Relaxed point defects in Hf3O3N2 (Cmcm)

Each is one defect in a periodic cell, named by the atoms that it adds and removes. Nearby atoms may have rearranged, and its site needn't be the most stable one. Unless it was free, the lattice is the bulk crystal's, which may come from another functional.

Cr in place of one Hf atom (CrHf29N20O30, charge +2), loosely relaxed in r2SCAN:
80
Lattice="0 -10.5097 0 0 0 10.5352 -10.0787 -5.2548 0" pbc="T T T"
Hf -8.03 -12.003 0.614
Hf -4.046 -12.03 0.598
Hf -6.032 -6.776 0.599
Hf -2.047 -6.748 0.616
Hf 0.001 -1.52 0.589
N -8.049 -7.345 0.835
N 0.001 -7.318 0.811
N -2.029 -2.09 0.835
N -6.045 -12.623 0.855
N -4.032 -7.368 0.855
O -10.077 -15.302 1.226
O -4.021 -10.06 1.222
O -8.05 -10.037 1.218
O -6.05 -4.805 1.222
O -2.023 -4.781 1.218
Hf -0.001 -8.497 2.477
O -8.072 -13.11 2.638
Hf -8.081 -8.479 2.625
Hf -4.029 -8.53 2.633
O -10.077 -7.856 2.623
O -2.004 -7.852 2.638
Hf -6.051 -3.276 2.633
Hf -1.998 -3.223 2.624
O -6.027 -7.864 2.673
O -4.051 -2.608 2.675
O -8.087 -10.069 4.031
O -1.986 -4.814 4.031
O -10.077 -15.192 4.09
O -4.051 -10.082 4.057
O -6.018 -4.828 4.057
N -10.078 -12.614 4.378
N -6.101 -12.662 4.51
N -8.059 -7.366 4.465
N -3.977 -7.406 4.506
N -2.018 -2.11 4.466
Hf -8.03 -11.981 4.63
Hf -2.048 -6.726 4.631
Hf -4.023 -12.043 4.655
Hf -6.052 -6.79 4.658
Hf -10.076 -6.743 4.767
Cr -0.001 -8.763 5.446
Hf -8.072 -9.008 5.882
Hf -4.079 -9.036 5.903
Hf -5.993 -3.782 5.902
Hf -2.003 -3.752 5.879
N -8.475 -13.757 6.094
N -6.024 -8.481 6.091
N -1.609 -8.499 6.095
N -10.077 -8.436 6.103
N -4.051 -3.228 6.091
O -8.037 -11.022 6.448
O -2.046 -5.766 6.448
O -4.01 -11.003 6.481
O -10.076 -5.74 6.482
O -6.074 -5.75 6.482
O -6.116 -13.221 7.802
O -3.962 -7.965 7.803
Hf -4.045 -12.545 7.904
O -8.045 -7.902 7.88
Hf -6.029 -7.291 7.906
Hf -10.078 -7.21 7.88
O -2.033 -2.644 7.879
Hf -8.121 -12.471 7.981
Hf -1.953 -7.215 7.981
O -10.078 -12.848 8.212
O -8.007 -10.95 9.322
O -4.065 -10.985 9.311
O -6.017 -5.731 9.311
O -2.072 -5.695 9.323
O -0.002 -0.435 9.335
N -8.039 -13.662 9.721
N -6.026 -8.411 9.691
N -2.037 -8.407 9.72
N -4.051 -3.155 9.69
N 0.001 -3.143 9.705
Hf -10.077 -14.221 9.875
Hf -8.063 -8.972 9.934
Hf -4.025 -9.023 9.939
Hf -6.051 -3.77 9.938
Hf -2.015 -3.717 9.934

Cr in place of one Hf atom (CrHf29N20O30, charge -2, atomic moments summing to 3.4 μB), relaxed in r2SCAN:
80
Lattice="0 -10.5097 0 0 0 10.5352 -10.0787 -5.2548 0" pbc="T T T"
Hf -4.018 -12.014 0.585
Hf -10.077 -6.766 0.59
Hf -6.057 -6.758 0.586
Hf -8.094 -12.05 0.663
Hf -1.981 -6.796 0.664
N -6.008 -12.606 0.791
N -8.066 -7.363 0.826
N -4.068 -7.352 0.79
N -2.01 -2.107 0.826
N -10.077 -12.636 0.857
O -10.074 -15.355 1.192
O -8.056 -10.05 1.221
O -4.02 -10.041 1.217
O -6.052 -4.786 1.217
O -2.019 -4.795 1.221
Cr -10.074 -13.953 2.632
O -7.892 -12.896 2.632
Hf -8.066 -8.492 2.632
Hf -4.042 -8.457 2.632
O -10.077 -7.887 2.632
O -6.06 -7.831 2.632
O -2.186 -7.641 2.632
Hf -6.036 -3.202 2.632
Hf -2.012 -3.238 2.632
O -4.015 -2.579 2.632
O -8.054 -10.05 4.042
O -4.02 -10.041 4.046
O -6.052 -4.786 4.046
O -2.017 -4.795 4.043
O -10.074 -15.355 4.072
N -10.077 -12.636 4.407
N -8.066 -7.362 4.437
N -2.01 -2.107 4.438
N -6.008 -12.606 4.473
N -4.068 -7.352 4.473
Hf -8.094 -12.05 4.6
Hf -1.981 -6.796 4.6
Hf -4.018 -12.013 4.678
Hf -10.077 -6.766 4.674
Hf -6.057 -6.758 4.677
Hf -10.077 -14.248 5.797
Hf -8.066 -9.018 5.866
Hf -4.025 -8.978 5.863
Hf -2.009 -3.764 5.868
Hf -6.051 -3.724 5.864
N -8.06 -13.674 6.093
N -10.077 -8.44 6.108
N -6.059 -8.422 6.114
N -2.015 -8.42 6.093
N -4.017 -3.167 6.113
O -8.076 -10.975 6.479
O -4.027 -10.965 6.49
O -6.056 -5.71 6.49
O -2.004 -5.72 6.479
O -0.002 -0.476 6.494
O -10.077 -13.124 7.899
O -6.046 -13.143 7.899
Hf -8.084 -12.522 7.899
Hf -4.023 -12.53 7.9
O -8.067 -7.895 7.899
O -4.031 -7.887 7.899
Hf -10.076 -7.275 7.899
Hf -6.051 -7.275 7.899
Hf -1.99 -7.268 7.899
O -2.01 -2.641 7.899
O -8.076 -10.975 9.32
O -4.026 -10.965 9.309
O -6.055 -5.71 9.309
O -2.002 -5.72 9.32
O -0.001 -0.475 9.304
N -8.06 -13.674 9.706
N -10.077 -8.44 9.691
N -6.059 -8.422 9.685
N -2.015 -8.419 9.706
N -4.017 -3.167 9.685
Hf -8.067 -9.018 9.932
Hf -4.025 -8.978 9.935
Hf -2.009 -3.763 9.932
Hf -6.051 -3.723 9.936
Hf -10.077 -14.248 10.002

Cr in place of one Hf atom (CrHf29N20O30, charge -1, atomic moments summing to 2.7 μB), loosely relaxed in r2SCAN:
80
Lattice="0 -10.5097 0 0 0 10.5352 -10.0787 -5.2548 0" pbc="T T T"
Hf -8.083 -12.042 0.646
Hf -4.033 -12.029 0.599
Hf -6.043 -6.774 0.599
Hf -1.992 -6.789 0.646
Hf 0.001 -1.479 0.614
N -6.043 -12.613 0.832
N -4.033 -7.358 0.832
N -8.062 -7.348 0.831
N -2.014 -2.093 0.831
N -10.077 -12.613 0.914
O -10.075 -15.291 1.222
O -4.033 -10.059 1.212
O -8.055 -10.049 1.223
O -6.037 -4.803 1.212
O -2.017 -4.795 1.223
O -8.049 -13.137 2.632
Hf -8.063 -8.489 2.632
Hf -4.01 -8.507 2.632
Cr 0 -8.485 2.632
O -10.077 -7.856 2.632
O -6.048 -7.862 2.632
O -2.028 -7.881 2.632
Hf -6.069 -3.252 2.632
Hf -2.016 -3.236 2.632
O -4.028 -2.609 2.632
O -10.074 -15.292 4.042
O -8.054 -10.049 4.04
O -2.016 -4.795 4.04
O -4.033 -10.059 4.051
O -6.037 -4.803 4.051
N -10.077 -12.613 4.35
N -6.043 -12.613 4.431
N -4.033 -7.358 4.431
N -8.062 -7.348 4.432
N -2.014 -2.093 4.432
Hf -8.083 -12.042 4.618
Hf -1.992 -6.789 4.617
Hf 0.001 -1.48 4.649
Hf -4.033 -12.029 4.665
Hf -6.043 -6.773 4.664
Hf -10.077 -14.249 5.798
Hf -8.071 -9.001 5.86
Hf -4.021 -8.99 5.865
Hf -6.055 -3.735 5.865
Hf -2.004 -3.747 5.861
N -8.068 -13.66 6.087
N -10.077 -8.409 6.1
N -6.047 -8.418 6.102
N -2.007 -8.407 6.087
N -4.029 -3.163 6.101
O -8.087 -10.97 6.47
O -4.031 -10.968 6.485
O -6.051 -5.713 6.485
O -1.994 -5.716 6.47
O -0.002 -0.45 6.482
O -6.053 -13.154 7.899
O -10.077 -13.115 7.9
Hf -8.086 -12.514 7.899
Hf -4.03 -12.528 7.899
O -8.062 -7.893 7.899
O -4.023 -7.9 7.899
Hf -10.076 -7.259 7.899
Hf -6.043 -7.273 7.899
Hf -1.987 -7.261 7.899
O -2.014 -2.639 7.899
O -8.087 -10.97 9.329
O -4.031 -10.968 9.313
O -6.051 -5.713 9.313
O -1.993 -5.716 9.329
O -0.001 -0.45 9.317
N -8.068 -13.66 9.712
N -10.077 -8.409 9.699
N -6.047 -8.418 9.697
N -2.007 -8.406 9.712
N -4.029 -3.163 9.698
Hf -8.071 -9 9.938
Hf -4.021 -8.99 9.934
Hf -6.055 -3.735 9.934
Hf -2.004 -3.747 9.938
Hf -10.077 -14.249 10.001

Cr in place of one Hf atom (CrHf59N40O60, atomic moments summing to 1.8 μB), relaxed in r2SCAN:
160
Lattice="8.063 10.5097 0 -8.063 0 -10.5352 -4.0315 10.5097 10.5352" pbc="T T T"
N -2.017 8.415 -9.699
O -0.005 10.982 -9.307
Hf -8.064 2.053 -7.943
O -6.05 2.662 -7.917
Hf -2.007 7.276 -7.893
O -4.029 7.9 -7.893
O -0.001 7.916 -7.902
O -6.066 5.714 -6.482
O -2.02 5.718 -6.479
O -3.996 10.97 -6.475
O 0 11.047 -6.44
N -4.068 3.147 -6.073
N -8.061 3.151 -6.117
N -6.045 8.411 -6.091
N -2.009 8.421 -6.091
Hf -6.081 3.743 -5.861
Hf -2.037 3.741 -5.864
Hf -4.027 9 -5.863
Hf -1.979 14.252 -5.859
Hf -0.001 9.032 -5.81
Cr 0.002 12.028 -4.881
Hf -4.084 1.51 -4.653
Hf -6.046 6.764 -4.662
Hf -2.013 6.775 -4.66
Hf -3.976 12.017 -4.648
N -2.048 2.08 -4.439
N -8.061 7.352 -4.428
N -4.028 7.352 -4.43
N -0.001 7.388 -4.423
N -1.844 12.556 -4.446
N 1.848 12.556 -4.448
O 0 10.121 -4.063
O -6.046 4.784 -4.048
O -2.019 4.795 -4.05
O -4.02 10.049 -4.043
O 4.024 10.051 -4.045
O -2.014 15.293 -4.046
O -4.071 2.591 -2.67
O -3.99 13.098 -2.666
O -0.013 2.62 -2.641
Hf -2.043 3.237 -2.643
O -10.077 7.868 -2.629
O -6.045 7.866 -2.629
O -2.01 7.895 -2.633
O 2.011 7.898 -2.633
Hf -8.06 8.497 -2.627
Hf -4.028 8.501 -2.626
Hf 4.031 8.501 -2.628
Hf 0 8.58 -2.644
Hf -6.018 13.74 -2.637
Hf -1.958 13.754 -2.618
Hf 1.959 13.753 -2.621
O 0.001 13.271 -2.449
O -6.033 4.798 -1.209
O -2.034 4.806 -1.23
O 2.017 4.808 -1.225
O -8.058 10.055 -1.211
O -4.031 10.053 -1.209
O 0 10.085 -1.195
O 4.032 10.053 -1.211
O -6.029 15.305 -1.219
O -2.028 15.309 -1.206
N -2.025 2.106 -0.843
N -8.061 7.355 -0.824
N -4.028 7.359 -0.827
N 0 7.387 -0.843
N 4.03 7.356 -0.83
N -6.037 12.611 -0.835
N -2.025 12.614 -0.803
N 2.027 12.611 -0.808
N -4.031 17.871 -0.825
Hf -0.005 1.521 -0.616
Hf -6.043 6.771 -0.595
Hf -2.005 6.783 -0.607
Hf 2.005 6.785 -0.606
Hf -8.057 12.029 -0.603
Hf -4.022 12.02 -0.588
Hf 4.024 12.02 -0.594
Hf 0.001 12.055 -0.593
Hf -6.047 17.279 -0.598
Hf -2.016 17.281 -0.592
Hf -2.026 3.76 0.587
Hf 2.023 3.758 0.588
Hf -8.062 9.001 0.608
Hf -4.029 9 0.61
Hf 0.001 9.016 0.61
Hf 4.032 8.999 0.607
Hf -6.045 14.26 0.601
Hf -2.021 14.259 0.617
Hf 2.024 14.258 0.612
Hf -4.033 19.513 0.607
N -0.001 3.178 0.807
N -6.045 8.416 0.842
N -2.013 8.42 0.841
N 2.015 8.42 0.84
N -8.062 13.672 0.831
N 4.037 13.672 0.844
N -2.015 18.932 0.838
N -4.038 13.672 0.852
N 0.003 13.687 0.859
O -2.004 5.725 1.213
O 2.008 5.724 1.214
O -8.063 10.978 1.222
O -4.034 10.972 1.23
O 0.004 10.981 1.242
O 4.039 10.973 1.227
O -6.047 16.229 1.222
O -2.024 16.234 1.227
O 2.023 16.23 1.224
Hf -6.048 7.269 2.64
Hf -2.011 7.272 2.638
Hf 2.015 7.272 2.637
O -4.03 7.897 2.642
O 0.002 7.905 2.643
Hf -8.076 12.526 2.638
Hf -4.039 12.528 2.646
Hf 0.005 12.531 2.645
Hf 4.048 12.523 2.643
O 6.053 13.171 2.623
Hf -2.026 17.79 2.643
O -0.003 18.412 2.644
O -6.064 13.159 2.651
O -2.019 13.157 2.656
O 2.033 13.156 2.657
O -1.992 5.713 4.053
O -8.093 10.972 4.056
O -4.037 10.972 4.058
O 0.004 10.975 4.064
O -2.027 16.233 4.058
O 2.03 16.218 4.055
N -6.047 8.41 4.443
N -2.014 8.411 4.444
N -4.045 13.673 4.45
N -2.023 18.936 4.445
N 0.011 13.676 4.455
N 4.071 13.652 4.467
Hf -4.031 8.999 4.673
Hf 0.001 9.004 4.675
Hf 2.039 14.243 4.675
Hf -2.017 14.257 4.673
Hf -0.003 19.51 4.672
Hf -2.013 6.763 5.873
Hf -4.043 12.025 5.875
Hf 0.011 12.026 5.879
Hf -2.02 17.288 5.876
Hf 2.017 17.272 5.872
N -2.017 12.608 6.102
N 2.05 12.584 6.1
N -0.002 17.861 6.105
N 4.033 17.861 6.106
O -4.033 10.053 6.492
O 0.002 10.053 6.496
O -2.026 15.313 6.489
O 2.03 15.296 6.49
O 0.013 13.132 7.896
Hf -2.014 13.755 7.896
O 2.017 18.376 7.904
Hf 4.033 19.008 7.905
O -4.035 10.058 9.322
N -2.015 12.611 9.694

Cr in place of one Hf atom (CrHf59N40O60, charge +1, atomic moments summing to 1 μB), relaxed in r2SCAN:
160
Lattice="8.063 10.5097 0 -8.063 0 -10.5352 -4.0315 10.5097 10.5352" pbc="T T T"
N -2.019 8.411 -9.707
O -0.007 10.982 -9.329
Hf -8.064 2.038 -7.993
O -6.06 2.668 -7.918
Hf -2.005 7.274 -7.901
O -4.029 7.898 -7.899
O -0.004 7.92 -7.913
O -6.07 5.7 -6.496
O -2.025 5.714 -6.486
O -4.017 10.965 -6.477
O -0.007 11.064 -6.465
N -8.062 3.143 -6.13
N -4.087 3.135 -6.053
N -6.047 8.394 -6.092
N -2.012 8.418 -6.097
Hf -2.034 3.745 -5.875
Hf -6.073 3.762 -5.884
Hf -4.027 8.991 -5.869
Hf -1.987 14.271 -5.885
Hf -0.003 9.044 -5.808
Cr -0.005 12.119 -4.953
Hf -4.05 1.5 -4.651
Hf -6.043 6.763 -4.663
Hf -2.007 6.775 -4.665
Hf -4.019 12.005 -4.641
N -2.056 2.064 -4.45
N -1.713 12.509 -4.45
N 1.723 12.517 -4.454
N -8.061 7.339 -4.429
N -4.027 7.347 -4.433
N -0.002 7.392 -4.428
O -6.034 4.762 -4.066
O -2.02 4.786 -4.061
O 0.001 10.118 -4.077
O -2.022 15.266 -4.066
O -4.006 10.044 -4.046
O 4.01 10.05 -4.048
O -4.095 2.574 -2.709
O -0.02 2.623 -2.654
Hf -2.048 3.236 -2.652
Hf -0.001 8.593 -2.655
O -3.967 13.078 -2.703
O -10.077 7.856 -2.635
O -6.046 7.856 -2.634
O -2.011 7.894 -2.639
O 2.009 7.898 -2.639
Hf -8.061 8.492 -2.63
Hf -4.027 8.496 -2.628
Hf 4.029 8.496 -2.633
Hf -6.017 13.737 -2.637
Hf -1.953 13.784 -2.568
Hf 1.951 13.781 -2.58
O -0.001 13.356 -2.377
O -6.017 4.801 -1.207
O -2.045 4.805 -1.242
O 2.018 4.807 -1.234
O -4.029 10.049 -1.212
O 4.028 10.05 -1.213
O -8.056 10.053 -1.215
O -0.002 10.096 -1.197
O -6.025 15.298 -1.227
O -2.044 15.311 -1.203
N -2.035 2.106 -0.86
N -8.062 7.353 -0.828
N -4.026 7.359 -0.829
N 0 7.394 -0.848
N 4.027 7.354 -0.835
N -6.032 12.608 -0.844
N -2.031 12.616 -0.795
N 2.032 12.614 -0.803
N -4.034 17.869 -0.831
Hf -0.008 1.519 -0.646
Hf -6.043 6.779 -0.593
Hf -2 6.786 -0.618
Hf 2.001 6.785 -0.617
Hf -8.058 12.026 -0.612
Hf -4.025 12.009 -0.585
Hf 4.024 12.009 -0.595
Hf 0.002 12.061 -0.584
Hf -6.051 17.276 -0.605
Hf -2.018 17.289 -0.589
Hf -2.028 3.763 0.571
Hf 2.025 3.761 0.572
Hf -8.063 8.998 0.604
Hf -4.029 8.997 0.608
Hf 0 9.019 0.601
Hf 4.033 8.992 0.601
Hf -6.049 14.26 0.597
Hf -2.026 14.26 0.64
Hf 2.03 14.259 0.628
Hf -4.036 19.504 0.596
N -0.003 3.175 0.784
N -6.046 8.414 0.839
N -2.013 8.42 0.836
N 2.014 8.419 0.834
N -8.065 13.668 0.824
N 4.042 13.668 0.845
N -2.016 18.931 0.832
N -4.043 13.668 0.854
N 0.005 13.694 0.868
O -2.001 5.723 1.203
O 2.003 5.723 1.206
O -8.072 10.978 1.218
O -4.04 10.971 1.227
O 0.007 10.984 1.243
O 4.05 10.971 1.225
O -6.051 16.224 1.214
O -2.026 16.233 1.225
O 2.026 16.229 1.221
Hf -6.051 7.268 2.638
Hf -2.01 7.272 2.622
Hf 2.014 7.273 2.622
O -4.029 7.894 2.637
O 0.002 7.905 2.637
Hf -8.083 12.518 2.629
Hf -4.045 12.524 2.646
Hf 0.006 12.529 2.646
Hf 4.055 12.513 2.639
O 6.06 13.177 2.626
Hf -2.031 17.792 2.642
O -0.005 18.414 2.64
O -6.076 13.158 2.657
O -2.021 13.155 2.656
O 2.046 13.158 2.665
O -1.988 5.695 4.038
O 2.033 16.211 4.05
O -8.08 10.97 4.051
O -4.03 10.966 4.054
O -0.001 10.969 4.062
O -2.029 16.234 4.052
N -6.045 8.404 4.441
N -2.012 8.39 4.443
N -4.049 13.672 4.449
N -2.025 18.939 4.441
N 4.09 13.637 4.492
N 0.014 13.674 4.457
Hf -4.029 8.989 4.669
Hf 0.002 8.991 4.671
Hf 2.033 14.245 4.669
Hf -2.018 14.262 4.67
Hf -0.005 19.506 4.666
Hf -2.014 6.76 5.873
Hf -4.038 12.016 5.869
Hf 0.003 12.015 5.874
Hf -2.025 17.289 5.873
Hf 2.012 17.268 5.871
N -2.018 12.603 6.096
N 2.054 12.564 6.092
N -0.005 17.861 6.1
N 4.032 17.851 6.102
O -4.031 10.047 6.484
O 0.001 10.045 6.491
O -2.028 15.311 6.483
O 2.027 15.285 6.483
O 0.02 13.133 7.886
Hf -2.013 13.758 7.887
O 2.018 18.37 7.897
Hf 4.032 19.003 7.898
O -4.039 10.056 9.311
N -2.016 12.608 9.68
